Relaxed point defects in YInS3 (Pnma)

Each is one defect in a periodic cell, named by the atoms that it adds and removes. Nearby atoms may have rearranged, and its site needn't be the most stable one. Unless it was free, the lattice is the bulk crystal's, which may come from another functional.

Y in place of one S atom (In16S47Y17, charge -1), loosely relaxed in r2SCAN:
80
Lattice="7.9489 -7.5474 0 7.9489 7.5474 0 0 0 14.0462" pbc="T T T"
S 5.239 -2.834 0.649
In 9.49 -2.839 0.631
In 9.501 0.943 0.65
In 9.493 4.726 0.636
In 1.574 0.94 0.723
S 5.24 0.942 0.651
S 5.238 4.714 0.652
S 13.227 0.941 0.755
S 8.015 -0.94 1.596
S 8.019 2.829 1.598
S 8.069 -4.714 1.681
S 8.061 6.598 1.684
Y 5.259 -4.665 2.714
Y 13.2 -0.996 2.713
Y 5.299 -0.933 2.717
Y 5.301 2.822 2.717
S 10.868 -2.77 2.781
S 10.847 0.943 2.822
S 10.87 4.662 2.784
S 2.968 0.946 2.897
S 6.855 -2.84 4.081
S 6.868 0.938 4.135
S 6.855 4.722 4.083
Y 9.416 -4.587 4.235
Y 1.46 -1.072 4.242
Y 9.197 -0.886 4.182
Y 9.2 2.766 4.179
S 7.463 -6.595 4.364
S 12.027 -1.009 5.19
S 12.027 2.885 5.19
S 4.129 -0.957 5.253
S 4.133 2.841 5.255
S 9.162 -2.613 6.16
S 9.163 4.494 6.158
In 5.531 -2.83 6.312
S 9.264 0.942 6.307
In 13.121 0.937 6.279
In 5.537 4.717 6.315
In 5.509 0.941 6.376
Y 8.007 -6.592 6.971
In 10.378 -4.784 7.548
In 2.412 -0.88 7.549
S 6.715 -0.964 7.715
In 10.297 -0.973 7.715
S 6.715 2.844 7.716
In 10.301 2.856 7.716
S 6.619 -4.604 7.914
S 14.584 -1.055 7.913
S 11.763 -2.878 8.611
S 3.81 -2.777 8.609
S 3.996 0.942 8.698
S 11.793 0.941 8.698
Y 6.644 0.945 9.748
Y 6.761 -2.775 9.858
S 9.037 -0.947 9.935
S 9.035 2.836 9.934
Y 6.768 4.667 9.861
S 9.003 -4.783 9.982
S 1.062 -0.89 9.995
Y 14.522 0.94 10.056
S 5.067 -4.662 11.211
Y 10.651 -2.894 11.246
S 5.08 -0.953 11.165
S 13.016 -1.01 11.214
Y 2.714 0.942 11.246
S 5.088 2.831 11.164
Y 10.627 0.941 11.301
Y 10.653 4.759 11.25
S 7.91 -2.827 12.416
S 7.882 0.94 12.357
S 7.909 4.708 12.423
S 7.874 -6.604 12.499
S 10.689 -4.727 13.347
S 2.739 -0.929 13.349
In 6.43 -0.934 13.344
S 10.678 -0.938 13.329
In 6.43 2.817 13.345
S 10.682 2.824 13.333
In 6.442 -4.7 13.405
In 14.393 -0.962 13.408

Y in place of one S atom (In16S47Y17, charge -3), loosely relaxed in r2SCAN:
80
Lattice="7.9489 -7.5474 0 7.9489 7.5474 0 0 0 14.0462" pbc="T T T"
In 9.629 0.929 0.635
In 9.723 -2.948 0.668
S 5.118 0.942 0.695
In 9.573 4.667 0.674
S 5.264 -2.781 0.761
S 5.012 4.437 0.808
In 1.254 0.928 1.033
S 13.055 1.013 1.167
S 8.141 -0.917 1.579
S 8.076 2.808 1.603
S 8.012 -4.563 1.912
S 7.912 6.339 1.87
Y 5.154 -0.927 2.71
Y 5.322 -4.592 2.825
Y 13.125 -0.965 2.943
Y 5.098 2.794 2.876
S 10.813 4.747 2.918
S 10.661 0.931 3.005
S 2.813 0.962 3.038
S 10.825 -2.789 3.093
S 6.805 0.962 4.111
S 6.829 -2.66 4.199
S 14.814 0.943 4.214
Y 9.15 2.836 4.247
S 6.768 4.637 4.238
Y 1.171 -0.961 4.294
Y 9.13 -0.919 4.263
Y 9.188 -4.656 4.358
S 11.929 2.881 5.326
S 4.01 -0.862 5.366
S 11.948 -0.927 5.447
S 3.993 2.828 5.474
In 5.412 -2.724 6.311
S 9.151 0.979 6.326
In 13.393 0.987 6.269
S 9.194 4.753 6.337
S 9.197 -2.773 6.401
In 5.58 1 6.354
In 5.459 4.717 6.428
S 1.212 0.989 6.484
S 6.68 -4.556 7.46
S 14.712 -0.954 7.579
In 2.504 -0.852 7.638
In 10.381 2.877 7.621
S 6.707 -0.87 7.712
In 10.378 -0.922 7.721
In 10.414 -4.622 7.76
S 6.728 2.882 7.772
S 11.896 1.001 8.5
S 3.874 -2.735 8.615
S 4.025 1.035 8.573
S 11.847 -2.755 8.824
Y 14.709 1.101 9.326
Y 6.767 -2.787 9.707
S 8.927 -4.697 9.807
Y 6.88 0.981 9.818
S 9.135 2.822 9.845
Y 6.702 4.797 9.786
S 9.095 -0.868 9.91
S 1.199 -0.806 9.967
S 5.107 -4.644 10.914
S 13.545 -0.586 10.878
S 5.293 -0.946 11.144
Y 3.277 0.812 11.118
Y 10.927 1.011 11.094
S 5.143 2.89 11.249
Y 10.769 4.621 11.231
Y 10.327 -3.021 11.604
S 7.772 -2.81 12.271
S 7.95 4.596 12.283
S 7.923 0.942 12.454
Y 8.24 7.244 12.523
S 9.931 -5.392 12.787
S 10.987 -0.711 13.064
In 6.696 -5.108 13.198
S 2.756 -1.108 13.205
S 10.818 2.78 13.285
In 6.528 -0.973 13.502
In 6.489 2.816 13.473
In 13.542 -0.92 13.591

Y in place of one S atom (In16S47Y17, charge +2, atomic moments summing to 0.7 μB), loosely relaxed in r2SCAN:
80
Lattice="7.9489 -7.5474 0 7.9489 7.5474 0 0 0 14.0462" pbc="T T T"
S 5.189 -2.814 0.623
In 9.403 -2.84 0.648
S 5.186 0.942 0.603
S 5.189 4.707 0.623
In 1.539 0.944 0.714
In 9.446 0.944 0.665
In 9.417 4.743 0.654
S 13.171 0.954 0.765
S 7.964 -0.942 1.605
S 7.951 2.819 1.569
S 7.985 -4.765 1.719
S 7.996 6.66 1.735
Y 5.11 -4.618 2.641
Y 13.023 -1.046 2.628
Y 5.273 -0.918 2.654
Y 5.235 2.799 2.663
S 10.812 -2.759 2.811
S 10.804 4.612 2.807
S 2.92 0.937 2.89
S 10.789 0.898 2.866
S 6.841 4.732 3.996
S 6.892 -2.869 4.063
S 6.815 0.936 4.107
Y 9.121 2.715 4.118
Y 9.345 -4.609 4.196
Y 9.124 -0.93 4.21
Y 1.431 -1.091 4.309
S 7.788 -6.593 5.096
S 4.142 -1.032 5.196
S 12.153 -0.951 5.31
S 4.073 2.834 5.286
S 12.17 2.77 5.287
S 9.099 4.381 6.141
In 5.708 4.733 6.226
In 5.638 -2.881 6.272
S 9.196 -2.741 6.262
In 5.456 0.899 6.323
S 9.195 0.897 6.281
In 13.39 0.921 6.432
In 2.568 -1.265 7.393
In 10.79 -4.368 7.597
S 6.657 -0.983 7.689
In 10.258 -0.9 7.706
In 10.284 2.778 7.689
S 6.618 2.859 7.703
Y 8.799 -6.561 7.79
S 14.679 -0.843 7.848
S 6.684 -4.819 7.887
S 3.9 -2.943 8.623
S 3.782 0.979 8.588
S 11.939 -2.582 8.726
S 11.755 0.947 8.693
Y 6.602 0.961 9.748
Y 6.705 -2.816 9.807
Y 6.726 4.737 9.823
S 9.116 -4.699 9.892
S 8.988 -0.956 9.912
S 1.07 -0.845 9.949
S 8.986 2.877 9.899
Y 14.266 0.937 10.068
S 5.025 -0.931 11.101
S 5.045 2.85 11.127
S 4.982 -4.624 11.238
Y 10.661 -2.815 11.318
S 12.952 -1.002 11.285
Y 2.709 0.959 11.282
Y 10.517 0.963 11.332
Y 10.624 4.757 11.28
S 7.82 0.95 12.314
S 7.821 -6.565 12.425
S 7.853 -2.826 12.389
S 7.863 4.739 12.402
In 6.376 -0.923 13.291
In 6.389 2.828 13.307
In 6.406 -4.698 13.403
S 10.625 -4.702 13.376
S 2.68 -0.932 13.367
S 10.618 -0.912 13.376
In 14.399 -0.928 13.437
S 10.616 2.828 13.363

Y in place of one S atom (In16S47Y17, charge +4, atomic moments summing to 0.6 μB), loosely relaxed in r2SCAN:
80
Lattice="7.9489 -7.5474 0 7.9489 7.5474 0 0 0 14.0462" pbc="T T T"
S 13.945 1 0.496
S 5.082 1.047 0.671
In 9.476 1.036 0.684
In 9.722 4.613 0.741
In 9.446 -2.908 0.812
S 5.234 -2.696 0.768
S 5.302 4.746 0.779
In 1.805 1.044 1.071
S 8.091 -0.864 1.617
S 8.081 2.89 1.637
S 8.222 6.58 1.6
S 8.107 -4.705 1.925
S 11.038 0.921 2.724
Y 5.348 -4.653 2.815
Y 5.288 -0.865 2.843
Y 13.267 -0.947 2.925
Y 5.19 2.863 2.868
S 2.968 -2.817 2.954
S 10.897 -2.818 3.002
S 3.019 0.983 3.148
S 6.877 1.014 4.115
S 6.885 4.714 4.138
S 6.88 -2.737 4.162
S 14.854 0.93 4.154
Y 1.294 -0.944 4.343
Y 9.29 -0.929 4.269
Y 9.272 2.843 4.268
Y 9.225 -4.657 4.43
S 11.995 2.841 5.321
S 12.011 -0.95 5.409
S 4.043 -0.897 5.399
S 4.068 2.868 5.483
In 5.47 -2.765 6.294
In 5.586 0.974 6.328
S 9.235 0.96 6.292
In 13.433 0.957 6.269
S 9.208 4.73 6.336
S 9.219 -2.783 6.412
In 5.572 4.717 6.357
S 1.242 0.94 6.463
S 6.695 -4.636 7.512
In 10.422 2.846 7.629
In 10.479 -4.646 7.738
S 14.677 -1.005 7.686
In 2.486 -0.899 7.703
S 6.722 -0.894 7.666
In 10.413 -0.941 7.713
S 6.7 2.866 7.762
S 3.885 -2.789 8.645
S 11.897 0.94 8.612
S 3.994 0.99 8.634
S 11.832 -2.747 8.889
Y 14.733 1.021 9.39
Y 6.727 -2.783 9.655
Y 6.73 0.932 9.735
S 8.95 -4.809 9.812
S 9.046 2.85 9.81
Y 6.713 4.721 9.824
S 9.007 -0.954 9.877
S 1.123 -0.823 10.073
S 5.112 -4.737 10.921
S 5.18 -0.98 11.146
Y 10.59 1.024 11.052
Y 3.127 0.8 11.176
Y 10.674 4.643 11.219
Y 10.319 -3.072 11.271
S 13.671 -0.654 11.26
S 4.924 2.954 11.345
S 8.015 4.503 12.349
S 7.756 -2.84 12.388
S 7.864 1.007 12.385
S 9.351 -5.619 12.857
Y 8.003 7.065 12.905
S 10.411 -0.875 13
In 5.939 -4.427 13.203
S 2.703 -1.105 13.254
S 10.887 2.698 13.314
In 6.462 -0.847 13.406
In 6.429 2.841 13.418
In 12.708 -0.831 13.515

In in place of one S atom (In17S47Y16, charge +1), relaxed in r2SCAN:
80
Lattice="7.9489 -7.5474 0 7.9489 7.5474 0 0 0 14.0462" pbc="T T T"
In 9.474 -2.828 0.643
In 9.476 4.714 0.648
S 5.229 -2.839 0.672
In 1.553 0.943 0.712
S 5.21 0.943 0.666
In 9.497 0.943 0.672
S 13.233 0.941 0.748
S 5.231 4.72 0.67
S 8.019 -0.936 1.618
S 8.019 2.822 1.618
S 8.036 -4.714 1.679
S 8.035 6.602 1.681
Y 5.257 -4.672 2.713
Y 13.197 -0.993 2.71
Y 5.25 -0.927 2.724
Y 5.25 2.813 2.723
S 10.845 -2.77 2.828
S 10.846 4.662 2.832
S 2.88 0.945 2.927
S 10.852 0.947 2.865
S 6.845 -2.819 4.1
S 6.834 0.939 4.132
S 6.846 4.701 4.099
Y 9.31 -4.565 4.22
Y 1.353 -1.096 4.216
Y 9.195 -0.886 4.212
Y 9.192 2.771 4.214
S 7.255 -6.603 4.462
S 12.065 -0.959 5.284
S 4.053 -0.942 5.312
S 4.056 2.827 5.306
S 12.063 2.84 5.286
S 9.167 -2.653 6.235
S 9.166 4.545 6.238
In 5.527 -2.814 6.305
S 9.212 0.944 6.307
In 5.529 4.696 6.305
In 5.488 0.942 6.352
In 13.216 0.942 6.415
In 8.623 -6.602 6.728
S 6.706 -4.835 7.74
In 10.401 -4.618 7.656
In 2.446 -1.045 7.658
S 6.687 -0.97 7.708
In 10.283 -0.933 7.719
S 14.648 -0.835 7.739
S 6.688 2.849 7.706
In 10.284 2.82 7.719
S 3.907 -2.885 8.619
S 11.857 -2.775 8.617
S 3.876 0.939 8.662
S 11.792 0.943 8.667
Y 6.745 -2.838 9.796
Y 6.631 0.945 9.772
Y 6.745 4.715 9.795
S 9.028 -0.954 9.932
Y 14.625 0.944 9.913
S 9.032 2.84 9.934
S 9.052 -4.685 9.963
S 1.091 -0.978 9.96
S 5.081 -0.968 11.146
S 5.078 2.846 11.145
S 5.086 -4.707 11.167
S 13.04 -0.963 11.164
Y 10.687 -2.834 11.301
Y 2.707 0.937 11.271
Y 10.629 0.937 11.314
Y 10.681 4.724 11.304
S 7.888 -6.605 12.437
S 7.889 -2.822 12.41
S 7.863 0.939 12.368
S 7.887 4.704 12.408
In 6.417 2.819 13.349
S 10.689 2.815 13.347
In 6.431 -4.708 13.369
S 10.677 -4.722 13.362
In 14.38 -0.955 13.369
S 2.73 -0.939 13.366
In 6.413 -0.937 13.352
S 10.695 -0.926 13.352

In in place of one S atom (In17S47Y16, charge +3), loosely relaxed in r2SCAN:
80
Lattice="7.9489 -7.5474 0 7.9489 7.5474 0 0 0 14.0462" pbc="T T T"
In 9.476 -2.814 0.635
In 9.477 4.704 0.637
S 5.229 -2.834 0.67
In 1.547 0.944 0.666
S 5.22 0.942 0.66
In 9.496 0.944 0.689
S 13.217 0.943 0.741
S 5.232 4.718 0.671
S 8.023 -4.714 1.639
S 8.026 -0.94 1.637
S 8.024 2.829 1.633
S 8.025 6.603 1.639
Y 5.262 -4.688 2.719
Y 13.201 -0.974 2.721
Y 5.241 -0.935 2.693
Y 5.236 2.822 2.694
S 10.836 -2.791 2.836
S 10.835 4.675 2.839
S 2.871 0.944 2.893
S 10.832 0.943 2.894
Y 9.266 -4.609 4.11
S 6.847 -2.797 4.118
Y 1.317 -1.056 4.102
S 6.823 0.94 4.102
S 6.843 4.677 4.115
Y 9.188 -0.916 4.226
Y 9.189 2.797 4.225
S 7.099 -6.607 4.386
S 11.998 -1.003 5.313
S 12.001 2.883 5.312
S 3.971 -0.894 5.39
S 3.967 2.768 5.392
S 9.193 -2.898 6.33
In 5.515 -2.796 6.291
In 5.555 0.939 6.314
S 9.194 0.941 6.305
In 5.512 4.674 6.288
S 9.191 4.78 6.329
In 13.113 0.942 6.404
In 8.402 -6.614 6.814
S 6.696 -4.862 7.707
S 6.696 -0.977 7.678
In 10.272 -0.941 7.72
S 14.636 -0.809 7.711
In 10.274 2.825 7.717
S 6.699 2.855 7.672
In 10.594 -4.554 7.759
In 2.642 -1.108 7.755
S 3.875 0.941 8.632
S 3.991 -2.978 8.664
S 11.943 -2.681 8.663
S 11.771 0.944 8.675
Y 6.773 -2.834 9.804
Y 6.688 0.951 9.781
Y 6.773 4.706 9.803
S 9.11 -4.696 9.884
S 1.144 -0.956 9.874
S 9.025 -0.96 9.925
Y 14.58 0.95 9.929
S 9.034 2.851 9.926
S 5.097 -0.953 11.117
S 5.086 2.836 11.12
S 5.092 -4.703 11.177
S 13.052 -0.962 11.173
Y 10.714 -2.818 11.326
Y 2.739 0.935 11.311
Y 10.627 0.937 11.332
Y 10.708 4.716 11.325
S 7.9 -6.606 12.41
S 7.896 -2.839 12.396
S 7.872 0.942 12.375
S 7.893 4.723 12.392
In 6.42 -0.944 13.34
In 6.419 2.829 13.338
In 6.428 -4.716 13.37
S 10.69 -4.716 13.357
S 2.745 -0.945 13.358
S 10.701 -0.924 13.361
In 14.377 -0.947 13.373
S 10.695 2.815 13.355

In in place of one S atom (In17S47Y16, charge -1), relaxed in r2SCAN:
80
Lattice="7.9489 -7.5474 0 7.9489 7.5474 0 0 0 14.0462" pbc="T T T"
S 5.222 -2.845 0.694
In 9.478 -2.824 0.661
In 1.534 0.944 0.678
S 5.221 0.94 0.688
In 9.483 0.944 0.672
S 13.163 0.94 0.686
S 5.22 4.731 0.693
In 9.479 4.712 0.661
S 8.008 -4.71 1.632
S 8.019 -0.937 1.64
S 8.017 2.826 1.64
S 8.005 6.598 1.627
Y 5.208 -4.734 2.757
Y 5.188 -0.938 2.759
Y 13.157 -0.923 2.756
Y 5.187 2.827 2.756
S 10.823 4.672 2.849
S 10.82 -2.779 2.852
S 2.835 0.948 2.87
S 10.814 0.946 2.883
S 6.787 -2.831 4.113
S 14.757 0.941 4.145
S 6.787 4.709 4.111
Y 9.173 -4.606 4.177
Y 1.214 -1.064 4.164
S 6.793 0.939 4.151
Y 9.157 -0.913 4.254
Y 9.155 2.797 4.253
S 4.01 -0.932 5.316
S 4.011 2.819 5.312
S 12 -0.955 5.364
S 11.997 2.839 5.362
S 9.151 -2.671 6.244
S 9.151 4.559 6.238
In 5.476 -2.801 6.332
S 9.161 0.943 6.32
In 5.478 4.688 6.333
In 5.414 0.943 6.383
In 13.361 0.945 6.351
In 1.163 0.925 6.456
S 6.767 -4.794 7.693
S 6.671 -0.968 7.727
In 10.325 -0.933 7.675
S 14.719 -0.864 7.692
In 10.318 2.825 7.672
S 6.675 2.853 7.722
In 10.367 -4.658 7.843
In 2.439 -1.001 7.863
S 3.905 -2.889 8.676
S 11.852 -2.775 8.668
S 11.816 0.947 8.651
S 4.032 0.951 8.83
Y 6.74 -2.835 9.793
Y 6.649 0.948 9.803
Y 14.685 0.949 9.827
Y 6.742 4.716 9.79
S 9.05 -0.948 9.916
S 9.052 2.841 9.918
S 9.042 -4.675 10.092
S 1.083 -0.978 10.097
S 13.064 -0.939 11.148
S 5.112 -4.732 11.156
S 5.106 -0.998 11.199
S 5.103 2.877 11.202
Y 10.689 -2.828 11.32
Y 2.75 0.942 11.317
Y 10.66 0.94 11.276
Y 10.68 4.722 11.325
S 7.879 -6.603 12.448
S 7.886 -2.808 12.432
S 7.877 0.943 12.398
S 7.883 4.689 12.431
S 10.686 -0.924 13.338
S 10.684 2.816 13.339
In 6.416 -4.711 13.381
S 10.698 -4.709 13.387
In 14.364 -0.951 13.375
S 2.751 -0.947 13.393
In 6.423 -0.944 13.398
In 6.421 2.829 13.401

In in place of one S atom (In17S47Y16, charge -3), relaxed in r2SCAN:
80
Lattice="7.9489 -7.5474 0 7.9489 7.5474 0 0 0 14.0462" pbc="T T T"
In 9.463 -2.873 0.631
S 5.191 0.938 0.638
In 9.465 4.753 0.628
S 5.253 -2.792 0.737
In 9.566 0.941 0.679
S 5.249 4.662 0.733
In 1.359 0.943 0.812
S 13.087 0.938 1.04
S 8.035 -0.934 1.609
S 8.037 2.818 1.61
S 8.036 -4.6 1.896
S 8.034 6.483 1.897
Y 5.185 -0.947 2.74
Y 5.191 2.826 2.741
Y 5.245 -4.69 2.829
Y 13.199 -0.979 2.829
S 10.814 -2.799 2.883
S 2.887 0.949 2.887
S 10.813 4.691 2.882
S 10.685 0.948 2.984
S 6.791 0.937 4.118
S 6.807 -2.741 4.197
Y 9.139 -0.936 4.243
S 14.793 0.939 4.21
Y 9.131 2.812 4.248
S 6.806 4.617 4.196
Y 9.238 -4.709 4.301
Y 1.289 -0.964 4.299
S 4.022 -0.936 5.363
S 11.976 -0.95 5.388
S 4.017 2.814 5.363
S 11.974 2.832 5.391
S 9.198 -2.809 6.322
S 9.16 0.941 6.316
In 13.445 0.941 6.347
S 9.194 4.701 6.308
In 5.469 -2.809 6.366
S 1.245 0.949 6.364
In 5.484 0.939 6.36
In 5.47 4.692 6.365
S 6.712 -4.685 7.668
In 10.362 -4.718 7.715
S 14.667 -0.98 7.664
In 2.395 -0.938 7.721
S 6.696 -0.942 7.708
In 10.392 -0.941 7.66
S 6.692 2.819 7.712
In 10.389 2.834 7.658
S 3.899 -2.8 8.625
S 11.861 -2.847 8.626
S 11.854 0.947 8.603
S 3.911 0.946 8.651
Y 14.625 0.939 9.643
Y 6.727 -2.836 9.797
Y 6.78 0.941 9.765
S 9.067 2.786 9.845
Y 6.715 4.738 9.804
S 9.056 -4.72 9.895
S 1.104 -0.914 9.909
S 9.075 -0.892 9.851
S 5.027 -4.692 11.006
S 12.976 -0.955 11.017
S 5.158 -0.924 11.125
S 5.161 2.806 11.121
Y 10.671 -2.777 11.233
Y 10.671 4.651 11.228
Y 2.944 0.943 11.322
Y 10.734 0.945 11.27
S 7.917 -2.731 12.335
S 7.919 4.601 12.332
In 8.049 -6.619 12.442
S 7.923 0.937 12.376
S 10.761 -4.508 13.22
S 2.813 -1.163 13.217
S 10.745 -0.899 13.343
S 10.752 2.778 13.347
In 6.289 -4.725 13.39
In 14.252 -0.951 13.415
In 6.464 -0.937 13.364
In 6.466 2.811 13.363

In in place of one S atom (In17S47Y16, charge +2, atomic moments summing to 0.6 μB), relaxed in r2SCAN:
80
Lattice="7.9489 -7.5474 0 7.9489 7.5474 0 0 0 14.0462" pbc="T T T"
In 9.47 -2.823 0.638
In 9.472 4.709 0.643
S 5.226 -2.834 0.667
In 1.546 0.944 0.691
S 5.214 0.941 0.661
In 9.495 0.943 0.682
S 13.224 0.942 0.747
S 5.229 4.717 0.665
S 8.021 -0.939 1.626
S 8.02 2.825 1.625
S 8.026 -4.714 1.664
S 8.024 6.603 1.661
Y 5.245 -4.67 2.706
Y 13.181 -0.994 2.705
Y 5.244 -0.928 2.712
Y 5.242 2.814 2.711
S 10.841 -2.779 2.826
S 10.843 4.665 2.831
S 2.876 0.944 2.906
S 10.837 0.945 2.882
S 6.839 -2.809 4.108
S 6.833 0.94 4.119
S 6.837 4.691 4.104
Y 9.291 -4.585 4.163
Y 1.336 -1.081 4.157
Y 9.189 -0.909 4.225
Y 9.189 2.792 4.224
S 7.23 -6.605 4.451
S 12.042 -0.976 5.293
S 4.011 -0.92 5.343
S 4.012 2.801 5.343
S 12.044 2.855 5.295
In 5.516 -2.801 6.298
S 9.185 -2.763 6.277
In 5.519 0.94 6.331
S 9.208 0.944 6.306
S 9.181 4.649 6.277
In 5.518 4.685 6.296
In 13.175 0.94 6.413
In 8.526 -6.604 6.79
S 6.709 -4.851 7.728
In 10.482 -4.604 7.706
In 2.53 -1.061 7.702
S 6.694 -0.971 7.688
In 10.28 -0.94 7.719
S 14.657 -0.815 7.725
In 10.279 2.827 7.72
S 6.692 2.851 7.689
S 3.948 -2.92 8.633
S 11.9 -2.74 8.63
S 3.886 0.939 8.65
S 11.783 0.945 8.667
Y 6.757 -2.828 9.797
Y 6.656 0.942 9.775
Y 6.757 4.717 9.797
S 9.073 -4.691 9.93
S 1.123 -0.966 9.927
S 9.031 -0.956 9.93
Y 14.603 0.94 9.927
S 9.026 2.845 9.929
S 5.083 -0.961 11.136
S 5.087 2.842 11.134
S 5.092 -4.704 11.17
S 13.038 -0.965 11.169
Y 10.7 -2.836 11.311
Y 2.726 0.943 11.295
Y 10.626 0.944 11.321
Y 10.695 4.714 11.313
S 7.892 -6.605 12.43
S 7.891 -2.829 12.404
S 7.867 0.939 12.37
S 7.89 4.712 12.403
In 6.416 -0.939 13.346
In 6.418 2.82 13.346
In 6.429 -4.71 13.371
S 10.684 -4.72 13.365
In 14.376 -0.952 13.369
S 2.732 -0.942 13.362
S 10.693 -0.926 13.352
S 10.692 2.814 13.354

In in place of one S atom (In17S47Y16, charge -2, atomic moments summing to 0.7 μB), loosely relaxed in r2SCAN:
80
Lattice="7.9489 -7.5474 0 7.9489 7.5474 0 0 0 14.0462" pbc="T T T"
In 9.471 -2.865 0.647
S 5.192 0.938 0.646
In 9.475 4.746 0.645
S 5.263 -2.801 0.727
In 9.564 0.941 0.676
S 5.258 4.672 0.725
In 1.463 0.943 0.797
S 13.158 0.941 0.929
S 8.043 -0.928 1.623
S 8.046 2.813 1.623
S 8.05 6.513 1.848
S 8.054 -4.628 1.85
Y 5.206 -0.949 2.749
Y 5.208 2.827 2.748
Y 5.263 -4.709 2.794
Y 13.207 -0.959 2.794
S 10.83 -2.801 2.884
S 2.902 0.945 2.896
S 10.754 0.94 2.945
S 10.828 4.691 2.882
S 6.805 0.939 4.123
S 6.814 -2.769 4.183
Y 9.165 -0.945 4.247
S 14.802 0.937 4.197
Y 9.161 2.822 4.247
S 6.811 4.644 4.18
Y 9.235 -4.704 4.288
Y 1.281 -0.973 4.285
S 11.982 -0.952 5.379
S 4.022 -0.935 5.359
S 4.02 2.812 5.36
S 11.979 2.832 5.376
S 9.19 -2.827 6.332
S 9.173 0.942 6.303
In 13.441 0.942 6.328
S 9.185 4.715 6.32
In 5.463 -2.806 6.355
S 1.234 0.943 6.364
In 5.481 0.938 6.356
In 5.467 4.688 6.354
S 6.693 -4.683 7.68
In 10.34 -4.738 7.738
In 10.387 -0.952 7.657
S 14.644 -0.978 7.687
In 2.373 -0.916 7.746
S 6.691 -0.947 7.703
S 6.691 2.823 7.701
In 10.382 2.844 7.655
S 11.828 -2.868 8.646
S 3.862 -2.781 8.643
S 11.834 0.948 8.613
S 3.907 0.947 8.671
Y 14.537 0.949 9.652
Y 6.716 -2.821 9.792
S 9.063 -0.909 9.849
Y 6.789 0.947 9.75
S 9.061 2.805 9.848
Y 6.701 4.712 9.797
S 9.029 -4.77 9.952
S 1.072 -0.86 9.971
S 4.988 -4.669 11.01
S 12.948 -0.977 11.022
S 5.166 -0.906 11.132
S 5.163 2.788 11.132
Y 10.646 -2.791 11.25
Y 10.646 4.675 11.246
Y 10.699 0.941 11.283
Y 2.994 0.941 11.369
S 7.903 -2.723 12.343
S 7.903 4.592 12.342
S 7.927 0.938 12.376
In 8.033 -6.618 12.493
S 10.781 -4.505 13.241
S 2.836 -1.163 13.244
In 6.274 -4.667 13.328
S 10.742 2.792 13.35
In 14.238 -1.013 13.351
In 6.47 -0.923 13.38
S 10.737 -0.913 13.351
In 6.469 2.796 13.379

In in place of one Y atom (In17S48Y15, charge -2), relaxed in r2SCAN:
80
Lattice="7.9489 -7.5474 0 7.9489 7.5474 0 0 0 14.0462" pbc="T T T"
In 1.552 0.943 0.59
In 9.506 0.944 0.65
S 5.255 -2.857 0.708
In 9.486 -2.843 0.71
S 5.242 0.942 0.665
S 13.148 0.94 0.727
S 5.256 4.739 0.71
In 9.492 4.732 0.713
S 8.019 -4.746 1.691
S 8.037 -0.939 1.655
S 8.039 2.831 1.653
S 8.019 6.634 1.692
Y 5.222 -0.939 2.734
Y 5.217 2.826 2.734
Y 5.241 -4.729 2.763
Y 13.193 -0.934 2.762
S 10.821 -2.806 2.912
S 2.869 0.943 2.859
S 10.791 0.944 2.894
S 10.825 4.689 2.915
S 6.831 -2.828 4.135
S 6.82 0.939 4.147
S 6.829 4.704 4.137
S 14.771 0.938 4.155
Y 9.22 -4.718 4.25
Y 1.273 -0.949 4.252
Y 9.196 -0.948 4.275
Y 9.191 2.828 4.275
S 4.045 -0.966 5.316
S 4.041 2.847 5.313
S 11.966 -0.95 5.365
S 11.972 2.83 5.364
In 5.491 -2.825 6.348
S 9.194 -2.841 6.322
S 1.256 0.943 6.304
S 9.197 0.944 6.332
In 13.418 0.941 6.337
In 5.486 4.706 6.348
S 9.196 4.725 6.32
In 5.437 0.942 6.356
S 6.661 -4.74 7.676
In 10.348 -4.729 7.729
S 6.713 -0.964 7.699
In 10.376 -0.955 7.714
In 2.399 -0.933 7.73
S 14.612 -0.926 7.666
S 6.713 2.843 7.701
In 10.371 2.841 7.717
S 3.955 0.944 8.535
S 3.878 -2.816 8.67
S 11.83 -2.846 8.67
S 11.836 0.944 8.67
Y 6.748 -2.833 9.759
Y 6.701 0.937 9.789
Y 14.66 0.935 9.773
Y 6.747 4.728 9.759
S 8.942 -4.636 9.854
S 9.075 -0.937 9.926
S 9.066 2.824 9.925
S 8.947 6.516 9.856
S 5.095 -4.723 11.142
S 5.197 -1.023 11.126
S 13.035 -0.949 11.147
S 5.201 2.899 11.124
Y 10.656 -2.923 11.314
In 2.788 0.946 11.285
Y 10.707 0.944 11.299
Y 10.657 4.797 11.314
S 7.842 -6.609 12.423
S 7.897 -2.852 12.418
S 7.9 0.938 12.405
S 7.897 4.732 12.417
In 6.426 -0.957 13.342
S 10.683 -0.935 13.328
In 6.431 2.838 13.343
S 10.687 2.817 13.328
In 6.408 -4.735 13.365
In 14.358 -0.934 13.365
S 10.708 -4.613 13.477
S 2.755 -1.047 13.471
